Relaxed surfaces of NbYZr2O8 (I-42m)

Miller indices refer to the conventional cell with roughly a = 5.1 Å, c = 10.7 Å. A slab's termination, or an adsorbate's site, needn't be the most stable one. Unless it was free, the lattice is the bulk crystal's, which may come from another functional.

A (001) slab (2 Nb, 16 O, 2 Y and 4 Zr atoms), relaxed in r2SCAN with the first 8 atoms held:
24
Lattice="5.1321 0 0 0 5.1321 0 0 0 25.3501" pbc="T T F"
Nb 0 0 11.3
Y 2.566 2.566 11.3
O 1.116 1.116 12.319
O 4.016 4.016 12.319
O 3.702 1.43 13.031
O 1.43 3.702 13.031
Zr 2.566 0 13.991
Zr 0 2.566 13.991
O 3.896 1.236 7.683
O 1.236 3.896 7.683
Zr 2.566 0 8.592
Zr 0 2.566 8.592
O 1.422 1.422 9.48
O 3.71 3.71 9.48
O 4.011 1.121 10.314
O 1.121 4.011 10.314
O 1.193 1.193 14.941
O 3.939 3.939 14.941
O 3.767 1.365 15.698
O 1.365 3.767 15.698
Nb 2.566 2.566 16.594
Y 0 0 16.68
O 1.495 1.495 17.62
O 3.637 3.637 17.62

A (100) slab (4 Nb, 32 O, 4 Y and 8 Zr atoms), relaxed in r2SCAN with the first 16 atoms held:
48
Lattice="5.1321 0 0 0 10.7618 0 0 0 25.2696" pbc="T T F"
Y 2.566 0 11.352
Zr 0 2.69 11.352
Nb 2.566 5.381 11.352
Zr 0 8.071 11.352
O 1.43 1.731 12.488
O 1.45 4.362 12.468
O 3.682 6.4 12.468
O 3.702 9.031 12.488
O 4.016 1.019 12.802
O 3.996 3.65 12.782
O 1.136 7.112 12.782
O 1.116 9.743 12.802
Nb 0 0 13.918
Zr 2.566 2.69 13.918
Y 0 5.381 13.918
Zr 2.566 8.071 13.918
O 4.034 1.118 7.812
O 3.677 4.01 7.773
O 1.455 6.752 7.773
O 1.098 9.644 7.812
Y 0 5.381 8.716
Nb 0 0 8.773
Zr 2.866 2.712 8.877
Zr 2.267 8.05 8.877
O 1.285 1.088 9.704
O 3.847 9.673 9.704
O 1.171 3.708 9.769
O 3.961 7.053 9.769
O 3.842 1.635 10.323
O 3.737 4.276 10.343
O 1.395 6.486 10.343
O 1.29 9.127 10.323
O 1.171 1.105 14.927
O 1.276 3.746 14.946
O 3.856 7.016 14.946
O 3.961 9.657 14.927
O 3.737 1.672 15.5
O 1.395 9.089 15.5
O 3.851 4.293 15.565
O 1.281 6.469 15.565
Zr 0.3 2.669 16.393
Zr 4.833 8.093 16.393
Nb 2.566 5.381 16.496
Y 2.566 0 16.553
O 1.111 1.371 17.496
O 1.468 4.263 17.457
O 3.664 6.499 17.457
O 4.021 9.391 17.496

A (112) slab (8 Nb, 64 O, 8 Y and 16 Zr atoms), relaxed in r2SCAN with the first 42 atoms held:
96
Lattice="7.2579 0 0 0 12.9805 0 0 0 26.4243" pbc="T T F"
O 0 4.763 11.051
O 0 11.253 11.051
O 1.578 0.845 11.22
O 5.68 0.845 11.22
O 1.578 7.335 11.22
O 5.68 7.335 11.22
Nb 0 0 11.789
Y 3.629 0 11.789
Zr 1.814 3.245 11.789
Zr 5.443 3.245 11.789
Nb 0 6.49 11.789
Y 3.629 6.49 11.789
Zr 1.814 9.735 11.789
Zr 5.443 9.735 11.789
O 3.629 2.333 12.153
O 3.629 8.823 12.153
O 0 2.566 12.499
O 0 9.056 12.499
O 2.023 5.055 12.757
O 5.235 5.055 12.757
O 2.023 11.546 12.757
O 5.235 11.546 12.757
O 0 0.038 13.667
O 0 6.528 13.667
O 3.629 0.302 14.059
O 3.629 6.792 14.059
O 2.051 2.874 14.228
O 5.207 2.874 14.228
O 2.051 9.364 14.228
O 5.207 9.364 14.228
Y 0 2.029 14.798
Nb 3.629 2.029 14.798
Zr 1.814 5.274 14.798
Zr 5.443 5.274 14.798
Y 0 8.519 14.798
Nb 3.629 8.519 14.798
Zr 1.814 11.764 14.798
Zr 5.443 11.764 14.798
O 0 4.362 15.162
O 0 10.852 15.162
O 3.629 4.595 15.507
O 3.629 11.085 15.507
O 0.196 2.195 7.824
O 7.062 8.685 7.824
O 4.048 2.797 7.895
O 3.21 9.287 7.895
O 2.217 5.235 8.066
O 5.041 11.725 8.066
O 5.333 5.457 8.184
O 1.925 11.947 8.184
Y 0.166 4.313 8.746
Nb 3.793 4.459 8.693
Y 7.092 10.803 8.746
Nb 3.465 10.949 8.693
Zr 1.536 1.129 8.893
Zr 5.405 1.305 8.892
Zr 5.722 7.619 8.893
Zr 1.853 7.795 8.892
O 7.092 0.132 9.29
O 0.166 6.622 9.29
O 3.61 0.674 9.469
O 3.648 7.164 9.469
O 1.711 3.019 9.78
O 5.792 3.037 9.796
O 1.466 9.528 9.796
O 5.547 9.509 9.78
O 3.745 4.519 10.609
O 3.513 11.009 10.609
O 5.662 0.586 15.622
O 1.596 7.077 15.622
O 1.637 0.679 15.779
O 5.621 7.169 15.779
O 3.832 2.093 16.698
O 3.426 8.583 16.698
O 6.695 2.382 17.078
O 0.563 8.872 17.078
O 5.58 4.915 17.183
O 1.581 5.09 17.202
O 1.678 11.405 17.183
O 5.677 11.58 17.202
Zr 5.56 0.66 17.621
Zr 1.698 7.15 17.621
Y 3.505 4.182 17.71
Y 3.752 10.672 17.71
Zr 1.868 0.824 17.805
Zr 5.39 7.314 17.805
Nb 7.19 4.043 17.899
Nb 0.068 10.534 17.899
O 1.819 2.751 18.323
O 5.439 9.241 18.323
O 3.563 6.484 18.377
O 3.695 12.974 18.377
O 0.062 0.184 18.484
O 7.196 6.674 18.484
O 6.641 3.857 19.521
O 0.617 10.347 19.521

A (114) slab (5 Nb, 40 O, 5 Y and 10 Zr atoms), relaxed in r2SCAN with the first 24 atoms held:
60
Lattice="7.2579 0 0 3.629 9.035 0 0 0 26.7393" pbc="T T F"
Zr 1.814 0.434 11.71
Zr 5.443 0.434 11.71
O 2.051 2.887 11.973
O 5.207 2.887 11.973
O 5.235 7.44 12.02
O 9.281 7.44 12.02
O 7.258 1.173 12.357
O 7.258 5.748 12.388
O 3.629 0.839 12.605
O 3.629 5.369 12.67
Nb 3.629 3.494 12.791
Y 7.258 3.494 12.791
Zr 5.443 6.554 13.872
Zr 9.072 6.554 13.872
O 5.207 9.007 14.134
O 9.309 9.007 14.134
O 5.652 4.525 14.181
O 8.864 4.525 14.181
O 3.629 2.833 14.549
O 7.258 7.293 14.519
O 7.258 2.453 14.831
O 3.629 6.958 14.767
Y 3.629 0.579 14.952
Nb 7.258 0.579 14.952
O 1.531 0.154 7.591
O 5.727 0.154 7.591
Y 3.629 0.64 8.407
O 7.258 2.588 8.439
O 3.629 2.844 8.395
Nb 7.258 0.67 8.456
Zr 1.898 3.383 9.689
Zr 5.36 3.383 9.689
O 5.668 5.711 9.699
O 8.848 5.711 9.699
O 2.01 1.373 9.93
O 5.248 1.373 9.93
O 3.629 8.652 10.128
O 7.258 8.144 10.241
O 3.629 4.19 10.468
O 7.258 3.857 10.56
Nb 7.258 6.264 10.559
Y 3.629 6.471 10.664
Zr 1.765 3.678 16.044
Zr 5.493 3.678 16.044
O 5.702 6.011 16.207
O 8.814 6.011 16.207
O 1.982 1.669 16.522
O 5.276 1.669 16.522
O 3.629 8.809 16.651
O 3.629 4.311 16.822
O 7.258 8.599 16.817
O 7.258 4.046 17.005
Nb 7.258 6.79 17.043
Y 3.629 6.579 17.101
Zr 1.845 0.416 18.217
Zr 5.413 0.416 18.217
O 5.611 7.402 18.299
O 8.905 7.402 18.299
O 7.258 0.783 19.009
O 3.629 0.902 19.04
